Relaxed structures: Fm-3m Cu(100) on I41/amd TiO2(112)

9 cells of Cu(100) on 2 of TiO2(112), with [01-1] along [3-1-1]; the film is strained by +2.0% and +0.0% in the plane and −1.3% along its normal. The learned potential PET-MAD placed the film on the substrate, for up to three pairs of terminations. DFT then relaxed up to 6 Å on each side of the interface, with the rest of the substrate held and the rest of the film rigid, and the same atoms of each slab alone.

The strained slab of Fm-3m Cu(100) alone (Cu63), relaxed in r2SCAN+rVV10:
63
Lattice="5.3533 5.4594 0 -5.3533 5.4594 0 0 0 24" pbc="T T F"
Cu -1.402 1.455 6.759
Cu -3.186 3.275 6.759
Cu 0.383 3.274 6.759
Cu -4.97 5.095 6.759
Cu -1.401 5.095 6.759
Cu 2.168 5.093 6.759
Cu -3.185 6.915 6.759
Cu 0.385 6.914 6.759
Cu -1.4 8.733 6.759
Cu 0.383 1.455 8.463
Cu -1.401 3.275 8.463
Cu 2.168 3.274 8.464
Cu -3.185 5.095 8.464
Cu 0.384 5.094 8.463
Cu 3.953 5.094 8.464
Cu -1.4 6.914 8.464
Cu 2.168 6.914 8.464
Cu 0.384 8.734 8.464
Cu -1.401 1.455 10.226
Cu -3.185 3.275 10.226
Cu 0.384 3.275 10.226
Cu -4.969 5.095 10.226
Cu -1.4 5.094 10.226
Cu 2.169 5.094 10.226
Cu -3.185 6.914 10.226
Cu 0.384 6.914 10.226
Cu -1.4 8.734 10.226
Cu 0.385 1.455 12.002
Cu -1.4 3.275 12.002
Cu 2.169 3.275 12.002
Cu -3.184 5.095 12.002
Cu 0.384 5.095 12.002
Cu 3.953 5.095 12.002
Cu -1.4 6.914 12.002
Cu 2.169 6.914 12.002
Cu 0.385 8.734 12.002
Cu -1.401 1.456 13.73
Cu -3.185 3.276 13.73
Cu 0.384 3.276 13.73
Cu -4.969 5.096 13.73
Cu -1.401 5.096 13.73
Cu 2.168 5.096 13.73
Cu -3.185 6.915 13.73
Cu 0.384 6.915 13.73
Cu -1.401 8.735 13.73
Cu 0.382 1.454 15.487
Cu -1.403 3.273 15.487
Cu 2.166 3.273 15.487
Cu -3.187 5.093 15.487
Cu 0.382 5.093 15.487
Cu 3.951 5.093 15.487
Cu -1.403 6.913 15.487
Cu 2.166 6.913 15.487
Cu 0.382 8.733 15.487
Cu -1.403 1.453 17.181
Cu -3.188 3.273 17.181
Cu 0.381 3.273 17.181
Cu -4.972 5.093 17.181
Cu -1.403 5.093 17.181
Cu 2.166 5.093 17.181
Cu -3.188 6.912 17.181
Cu 0.381 6.912 17.181
Cu -1.403 8.732 17.181
